Relaxed structures: In0.625Al0.375P/In0.3125Al0.6875P on GaAs(001)

Each layer is strained to the substrate's lattice, and an alloy is one quasirandom cell.

A superlattice of the two layers (Al22In26P48), relaxed in r2SCAN:
96
Lattice="7.9917 0 0 0 7.9917 0 0 0 33.9606" pbc="T T T"
Al 3.962 4.013 0.743
In 0.036 7.967 0.717
In 0.036 4.016 0.771
In 3.962 7.97 0.764
P 5.88 3.998 2.102
P 2.118 4.019 2.198
P 6.008 7.99 2.211
P 1.985 7.975 2.306
In 5.96 2.034 3.677
In 5.958 5.959 3.682
In 2.036 2.034 3.753
In 2.036 5.962 3.793
P 7.961 2.111 5.191
P 7.952 5.883 5.205
P 4.033 1.997 5.305
P 4.043 5.996 5.32
Al 4.041 0.004 6.598
In 7.934 0.005 6.591
Al 4.039 3.993 6.592
Al 7.944 3.994 6.587
P 1.995 3.996 7.783
P 2.102 0 7.895
P 5.992 3.994 7.979
P 5.875 0.001 8.091
In 2.034 2.034 9.353
Al 5.963 2.029 9.351
In 2.034 5.958 9.353
Al 5.963 5.963 9.353
P 7.89 1.987 10.692
P 7.891 6.004 10.697
P 4.106 2.114 10.801
P 4.105 5.879 10.806
In 4.039 0.004 12.195
In 7.944 0.003 12.241
Al 4.04 3.993 12.219
In 7.945 3.993 12.201
P 2.096 3.984 13.548
P 2.017 0.012 13.679
P 5.89 3.993 13.663
P 5.967 0.002 13.793
In 2.04 5.95 15.122
In 2.042 2.042 15.165
In 5.949 2.041 15.248
In 5.947 5.951 15.241
P 0.04 5.969 16.626
P 0.026 2.02 16.662
P 3.967 2.109 16.803
P 3.945 5.882 16.766
In 0.043 7.974 18.131
In 0.041 4.01 18.184
Al 3.959 4.013 18.194
In 3.955 7.978 18.171
P 5.9 4.092 19.536
P 6.007 7.899 19.603
P 1.988 0.004 19.742
P 2.095 3.994 19.674
Al 5.983 5.981 20.941
Al 2.01 2.01 21.011
In 5.983 2.014 20.976
Al 2.011 5.983 20.997
P 4.022 5.995 22.286
P 7.968 5.981 22.268
P 0.09 2.005 22.392
P 3.906 1.997 22.412
Al 4.004 4.029 23.631
Al 7.985 4.027 23.628
Al 4.004 7.958 23.634
Al 7.985 7.956 23.631
P 1.997 4.108 24.88
P 2.008 7.882 24.899
P 5.983 -0.001 24.97
P 5.996 3.995 24.951
In 2.015 2.01 26.283
Al 5.981 2.009 26.288
Al 2.01 5.983 26.282
Al 5.983 5.982 26.277
P 0.008 6.005 27.531
P 7.892 1.984 27.649
P 3.988 5.897 27.598
P 4.1 2.092 27.716
In 0.003 4.032 29.089
Al 4.001 4.032 29.067
In 0.003 7.951 29.133
In 3.998 7.954 29.077
P 2.108 4 30.511
P 5.888 4.121 30.471
P 2.027 -0.001 30.648
P 5.971 7.879 30.612
Al 2.038 2.036 31.88
In 5.954 2.044 31.906
Al 2.036 5.958 31.882
Al 5.956 5.956 31.934
P 0.015 5.964 33.133
P 0.113 2.02 33.215
P 3.88 2.094 33.344
P 3.978 5.895 33.263
